Relaxed structures: P-3m1 Nd2O3(01-11) on F-43m BeSe(100)

3 cells of Nd2O3(01-11) on 6 of BeSe(100), with [11-2-3] along [01-1]; the film is strained by +3.4% and −2.3% in the plane and −0.1% along its normal. The learned potential PET-MAD placed the film on the substrate, for up to three pairs of terminations. DFT then relaxed up to 6 Å on each side of the interface, with the rest of the substrate held and the rest of the film rigid, and the same atoms of each slab alone.

The interface (42 Be, 42 Nd, 63 O and 42 Se atoms), relaxed in r2SCAN+rVV10:
189
Lattice="0 7.291 0 -10.9365 -3.6455 0 0 0 51.2" pbc="T T F"
Be -9.101 -1.821 6.872
Se -5.467 -0.166 6.947
Se -9.114 0.169 6.947
Se -1.823 0.169 6.947
Be -5.456 1.825 6.872
Se -9.112 3.479 6.947
Se -1.821 3.479 6.947
Se -5.468 3.814 6.947
Be -1.81 5.47 6.872
Be -10.935 -3.645 8.283
Be -7.29 0 8.283
Be -3.645 -0.004 8.286
Be -7.29 3.641 8.286
Be -3.644 3.646 8.283
Be 0.001 3.641 8.286
Se -10.93 -1.826 9.592
Se -7.296 -1.824 9.589
Se -7.284 1.82 9.592
Se -3.651 1.821 9.589
Se -3.639 5.465 9.592
Se -0.005 5.467 9.589
Be -9.113 -1.823 10.878
Be -5.468 -1.822 10.868
Be -9.114 1.823 10.868
Be -5.468 1.823 10.878
Be -1.823 1.823 10.868
Be -1.822 5.468 10.878
Se -9.114 0 12.152
Se -5.468 0 12.152
Se -1.823 0 12.152
Se -9.114 3.646 12.152
Se -5.468 3.646 12.152
Se -1.823 3.646 12.152
Be -7.291 0 13.441
Be -3.646 0 13.441
Be 0 0 13.441
Be -7.291 3.646 13.441
Be -3.646 3.646 13.441
Be 0 3.645 13.441
Se -7.291 -1.823 14.73
Se -7.291 1.823 14.73
Se -3.646 1.823 14.73
Se 0 1.823 14.73
Se -3.646 5.468 14.73
Se 0 5.468 14.73
Be -9.114 -1.823 16.019
Be -5.468 -1.823 16.019
Be -9.114 1.823 16.019
Be -5.468 1.823 16.019
Be -1.823 1.823 16.019
Be -1.823 5.468 16.019
Se -9.114 0 17.308
Se -5.468 0 17.308
Se -1.823 0 17.308
Se -9.114 3.646 17.308
Se -5.468 3.646 17.308
Se -1.823 3.646 17.308
Be -7.29 -0.004 18.572
Be -3.629 -0.004 18.611
Be -0.005 0.006 18.608
Be -7.29 3.642 18.584
Be -3.645 3.644 18.608
Be -0.011 3.655 18.593
Se -7.282 -1.815 19.847
Se -7.297 1.807 19.867
Se -3.616 1.821 19.91
Se -0.002 1.849 19.886
Se -3.625 5.461 19.911
Se -0.035 5.463 19.903
Be -9.088 -1.796 21.121
Be -5.476 -1.797 21.142
Be -9.143 1.816 21.142
Be -5.469 1.767 21.156
Be -1.772 1.844 21.242
Be -1.833 5.472 21.261
Se -9.229 3.689 22.36
Se -5.386 3.651 22.384
Se -5.616 -0.066 22.53
Se -8.985 0.014 22.501
Se -1.82 0.015 22.541
Se -1.776 3.644 22.669
Be -7.32 3.084 23.07
Be -3.752 0.647 23.216
Be -10.758 -0.125 23.653
O -7.389 2.551 24.485
O -3.879 1.308 24.573
O -10.663 -0.279 25.167
O -0.169 0.255 25.295
Nd -1.716 1.804 25.312
Nd -5.231 3.024 25.34
Nd -8.927 4.11 25.378
Nd -8.06 0.517 25.451
O -6.937 -1.656 25.802
Nd -4.615 -0.692 25.86
O -3.324 4.482 25.867
Nd -0.951 5.545 25.934
O -6.034 1.068 26.432
O -2.514 -0.114 26.528
O -9.461 2.056 26.479
O -1.725 2.434 27.541
O -9.104 -2.5 27.574
O -5.465 3.562 27.577
Nd -3.288 4.039 28.238
Nd -6.923 -2.026 28.253
Nd -10.49 -0.815 28.286
O -4.669 -0.843 28.429
O -0.958 5.284 28.377
O -8.266 0.314 28.625
Nd -2.387 0.418 28.729
Nd -6.075 1.571 28.708
Nd -9.658 2.789 28.713
O -0.21 0.822 29.409
O -3.884 2.018 29.398
O -7.526 3.235 29.415
O -6.88 -1.508 30.499
O -10.526 -0.293 30.499
O -3.235 4.568 30.499
Nd -4.69 -1.069 31.154
Nd -8.336 0.146 31.154
Nd -1.045 5.007 31.154
O -2.449 0.144 31.407
O -6.094 1.359 31.407
O -9.74 2.575 31.407
Nd -0.208 1.36 31.658
Nd -3.853 2.575 31.658
Nd -7.499 3.79 31.658
O -8.954 -1.85 32.315
O -1.663 3.011 32.315
O -5.309 4.226 32.315
O -4.627 -0.538 33.404
O -8.273 0.677 33.404
O -0.982 5.538 33.404
Nd -2.437 -0.099 34.059
Nd -6.083 1.116 34.059
Nd -9.728 2.332 34.059
O -0.196 1.115 34.312
O -3.841 2.33 34.312
O -7.487 3.545 34.312
Nd -8.891 -1.316 34.563
Nd -1.6 3.545 34.563
Nd -5.246 4.76 34.563
O -6.701 -0.88 35.22
O -10.347 0.335 35.22
O -3.056 5.196 35.22
O -2.374 0.433 36.309
O -6.02 1.648 36.309
O -9.665 2.863 36.309
Nd -0.184 0.872 36.964
Nd -3.83 2.087 36.964
Nd -7.475 3.302 36.964
O -8.879 -1.561 37.217
O -1.588 3.3 37.217
O -5.234 4.515 37.217
Nd -6.638 -0.345 37.468
Nd -10.284 0.87 37.468
Nd -2.992 5.731 37.468
O -4.448 0.091 38.125
O -8.094 1.306 38.125
O -0.803 6.166 38.125
O -0.168 1.4 39.273
O -3.814 2.615 39.273
O -7.459 3.831 39.273
Nd -8.921 -1.773 39.956
Nd -1.631 3.088 39.956
Nd -5.276 4.303 39.956
O -6.699 -0.552 40.311
O -10.345 0.663 40.311
O -3.054 5.524 40.311
Nd -4.42 0.599 40.491
Nd -8.066 1.815 40.491
Nd -0.775 6.675 40.491
O -2.228 1.108 41.185
O -5.874 2.323 41.185
O -9.519 3.538 41.185
O -8.956 -1.263 42.225
O -1.665 3.598 42.225
O -5.31 4.813 42.225
Nd -6.767 -0.795 42.927
Nd -10.412 0.421 42.927
Nd -3.122 5.281 42.927
O -4.447 0.242 43.05
O -8.093 1.457 43.05
O -0.802 6.318 43.05
Nd -2.299 1.66 43.467
Nd -5.944 2.875 43.467
Nd -9.59 4.09 43.467
O -0.1 2.138 44.1
O -3.746 3.354 44.1
O -7.391 4.569 44.1

The strained slab of P-3m1 Nd2O3(01-11) alone (42 Nd and 63 O atoms), relaxed in r2SCAN+rVV10:
105
Lattice="0 7.291 0 -10.9365 -3.6455 0 0 0 33.6" pbc="T T F"
O -0.25 0.076 7.201
O -3.896 1.291 7.201
O -7.541 2.506 7.201
Nd -1.715 1.706 7.845
Nd -5.361 2.921 7.844
Nd -9.006 4.135 7.844
O -6.898 -1.642 8.234
O -10.544 -0.426 8.234
O -3.252 4.434 8.234
Nd -4.533 -0.636 8.384
Nd -8.179 0.578 8.384
Nd -0.888 5.439 8.385
O -2.353 -0.187 9.041
O -5.998 1.028 9.041
O -9.643 2.243 9.041
O -9.079 -2.533 10.06
O -1.788 2.328 10.06
O -5.434 3.543 10.06
Nd -6.897 -2.06 10.707
Nd -10.542 -0.845 10.707
Nd -3.252 4.015 10.707
O -4.609 -0.869 10.918
O -8.255 0.346 10.918
O -0.964 5.207 10.918
Nd -2.383 0.364 11.261
Nd -6.029 1.58 11.261
Nd -9.674 2.795 11.261
O -0.215 0.793 11.912
O -3.86 2.008 11.912
O -7.506 3.223 11.912
O -6.865 -1.518 12.991
O -10.511 -0.303 12.991
O -3.22 4.557 12.991
Nd -4.675 -1.079 13.646
Nd -8.321 0.136 13.646
Nd -1.03 4.996 13.646
O -2.434 0.134 13.899
O -6.079 1.349 13.899
O -9.725 2.564 13.899
Nd -0.193 1.349 14.15
Nd -3.838 2.564 14.15
Nd -7.484 3.78 14.15
O -8.939 -1.86 14.807
O -1.649 3 14.807
O -5.294 4.215 14.807
O -4.612 -0.548 15.896
O -8.258 0.667 15.896
O -0.967 5.528 15.896
Nd -2.422 -0.109 16.551
Nd -6.068 1.106 16.551
Nd -9.713 2.321 16.551
O -0.181 1.104 16.804
O -3.826 2.319 16.804
O -7.472 3.534 16.804
Nd -8.876 -1.326 17.055
Nd -1.585 3.535 17.055
Nd -5.231 4.75 17.055
O -6.686 -0.89 17.712
O -10.332 0.325 17.712
O -3.041 5.186 17.712
O -2.359 0.422 18.801
O -6.005 1.637 18.801
O -9.65 2.853 18.801
Nd -0.169 0.861 19.455
Nd -3.815 2.076 19.455
Nd -7.46 3.292 19.455
O -8.864 -1.571 19.708
O -1.573 3.29 19.708
O -5.218 4.505 19.708
Nd -6.623 -0.356 19.96
Nd -10.268 0.86 19.96
Nd -2.978 5.72 19.96
O -4.433 0.08 20.616
O -8.079 1.295 20.616
O -0.788 6.156 20.616
O -0.153 1.39 21.765
O -3.799 2.605 21.765
O -7.444 3.82 21.765
Nd -8.906 -1.783 22.448
Nd -1.615 3.078 22.448
Nd -5.261 4.293 22.448
O -6.684 -0.562 22.802
O -10.33 0.653 22.802
O -3.039 5.514 22.802
Nd -4.405 0.589 22.983
Nd -8.051 1.804 22.983
Nd -0.76 6.665 22.983
O -2.213 1.097 23.677
O -5.859 2.313 23.677
O -9.504 3.528 23.677
O -8.941 -1.273 24.717
O -1.65 3.587 24.717
O -5.295 4.803 24.717
Nd -6.752 -0.805 25.419
Nd -10.398 0.41 25.419
Nd -3.107 5.271 25.419
O -4.432 0.231 25.542
O -8.078 1.447 25.542
O -0.787 6.307 25.542
Nd -2.284 1.65 25.959
Nd -5.929 2.865 25.959
Nd -9.575 4.08 25.959
O -0.085 2.128 26.591
O -3.731 3.343 26.591
O -7.376 4.558 26.591

The interface (42 Be, 42 Nd, 63 O and 42 Se atoms), relaxed in r2SCAN+rVV10:
189
Lattice="0 7.291 0 -10.9365 -3.6455 0 0 0 53.76" pbc="T T F"
Se -5.472 -0.001 6.805
Se -9.117 3.645 6.805
Se -1.826 3.645 6.805
Be -6.823 -0.001 8.353
Be -4.125 -0.001 8.355
Be -10.468 3.644 8.353
Be -7.77 3.645 8.355
Be -3.177 3.644 8.353
Be -0.479 3.644 8.355
Se -7.295 -1.823 9.511
Se -7.29 1.821 9.509
Se -3.649 1.822 9.511
Se 0 1.821 9.509
Se -3.645 5.467 9.509
Se -0.004 5.468 9.511
Be -9.116 -1.798 10.811
Be -9.115 1.795 10.806
Be -5.47 1.847 10.811
Be -1.824 1.795 10.806
Be -5.47 5.441 10.806
Be -1.825 5.493 10.811
Se -9.113 0 12.1
Se -5.468 -0.004 12.078
Se -1.822 0 12.1
Se -9.113 3.642 12.078
Se -5.468 3.645 12.1
Se -1.822 3.642 12.078
Be -7.291 0 13.368
Be -3.646 0 13.368
Be 0 0 13.368
Be -7.291 3.646 13.368
Be -3.646 3.646 13.368
Be 0 3.645 13.368
Se -7.291 -1.823 14.657
Se -7.291 1.823 14.657
Se -3.646 1.823 14.657
Se 0 1.823 14.657
Se -3.646 5.468 14.657
Se 0 5.468 14.657
Be -9.114 -1.823 15.946
Be -5.468 -1.823 15.946
Be -9.114 1.823 15.946
Be -5.468 1.823 15.946
Be -1.823 1.823 15.946
Be -1.823 5.468 15.946
Se -9.114 0 17.235
Se -5.468 0 17.235
Se -1.823 0 17.235
Se -9.114 3.646 17.235
Se -5.468 3.646 17.235
Se -1.823 3.646 17.235
Be -7.291 0 18.524
Be -3.646 0 18.524
Be 0 0 18.524
Be -7.291 3.646 18.524
Be -3.646 3.646 18.524
Be 0 3.646 18.524
Se -7.284 -1.83 19.801
Se -7.282 1.828 19.822
Se -3.648 1.823 19.806
Se -0.011 1.82 19.821
Se -3.65 5.467 19.82
Se -0.007 5.475 19.8
Be -9.091 -1.835 21.074
Be -9.137 1.844 21.079
Be -5.436 1.814 21.113
Be -1.86 1.832 21.109
Be -5.489 5.441 21.108
Be -1.809 5.49 21.096
Se -9.1 0.003 22.332
Se -5.446 -0.03 22.408
Se -1.838 0.012 22.431
Se -5.473 3.623 22.445
Se -9.124 3.655 22.411
Se -1.843 3.677 22.396
Be -10.911 -0.398 23.483
Be -7.29 0.42 23.515
Be -3.646 -0.471 23.634
Be -0.008 0.526 23.567
Be -7.325 3.116 23.586
Be -3.652 4.099 23.625
Se -7.391 1.731 25.088
Se -0.047 1.934 25.06
Se -3.643 5.451 25.192
O -4.321 1.968 27.363
O -0.721 0.697 27.508
O -7.98 3.27 27.487
Nd -9.466 -2.435 28.098
Nd -2.162 2.372 28.064
Nd -5.775 3.616 28.054
O -7.354 -0.936 28.472
O -0.029 3.864 28.461
O -3.708 5.097 28.491
Nd -4.988 0.043 28.566
Nd -8.618 1.276 28.611
Nd -1.347 6.088 28.647
O -6.417 1.715 29.236
O -2.833 0.486 29.263
O -10.094 2.911 29.281
O -9.524 -1.855 30.312
O -2.236 3.006 30.275
O -5.881 4.217 30.276
Nd -7.333 -1.384 30.929
Nd -0.053 3.47 30.932
Nd -3.708 4.689 30.934
O -8.69 1.023 31.128
O -1.422 5.89 31.149
O -5.071 -0.189 31.15
Nd -2.839 1.038 31.478
Nd -6.472 2.251 31.469
Nd -10.118 3.471 31.491
O -0.67 1.469 32.132
O -4.31 2.684 32.132
O -7.947 3.893 32.134
O -7.316 -0.838 33.207
O -0.025 4.023 33.207
O -3.67 5.238 33.207
Nd -5.126 -0.399 33.861
Nd -8.771 0.816 33.861
Nd -1.48 5.677 33.861
O -2.884 0.815 34.114
O -6.53 2.03 34.114
O -10.175 3.245 34.114
Nd -0.643 2.03 34.366
Nd -4.289 3.245 34.366
Nd -7.934 4.46 34.366
O -9.39 -1.18 35.022
O -2.099 3.681 35.022
O -5.744 4.896 35.022
O -5.063 0.133 36.111
O -8.708 1.348 36.111
O -1.417 6.209 36.111
Nd -2.873 0.572 36.766
Nd -6.518 1.787 36.766
Nd -10.164 3.002 36.766
O -0.631 1.785 37.019
O -4.277 3 37.019
O -7.922 4.215 37.019
Nd -5.681 -1.86 37.27
Nd -9.327 -0.645 37.27
Nd -2.036 4.216 37.27
O -7.137 -0.209 37.927
O -10.782 1.006 37.927
O -3.491 5.866 37.927
O -2.81 1.103 39.016
O -6.455 2.318 39.016
O -10.101 3.533 39.016
Nd -0.62 1.542 39.671
Nd -4.265 2.757 39.671
Nd -7.911 3.972 39.671
O -9.315 -0.89 39.924
O -2.024 3.97 39.924
O -5.669 5.186 39.924
Nd -3.428 -0.89 40.175
Nd -7.074 0.325 40.175
Nd -10.719 1.54 40.175
O -4.884 0.761 40.832
O -8.529 1.976 40.832
O -1.238 6.837 40.832
O -0.604 2.071 41.98
O -4.249 3.286 41.98
O -7.895 4.501 41.98
Nd -9.357 -1.103 42.663
Nd -2.066 3.758 42.663
Nd -5.712 4.973 42.663
O -3.489 -1.097 43.018
O -7.135 0.118 43.018
O -10.78 1.334 43.018
Nd -1.21 0.055 43.198
Nd -4.856 1.27 43.198
Nd -8.501 2.485 43.198
O -9.955 -3.082 43.893
O -2.664 1.778 43.893
O -6.309 2.993 43.893
O -5.746 -1.808 44.933
O -9.391 -0.593 44.933
O -2.1 4.268 44.933
Nd -7.203 -0.124 45.635
Nd -10.848 1.091 45.635
Nd -3.557 5.952 45.635
O -1.238 -0.303 45.758
O -4.883 0.912 45.758
O -8.528 2.127 45.758
Nd -10.025 -2.53 46.175
Nd -2.735 2.331 46.175
Nd -6.38 3.546 46.175
O -7.827 -2.052 46.807
O -0.536 2.809 46.807
O -4.181 4.024 46.807
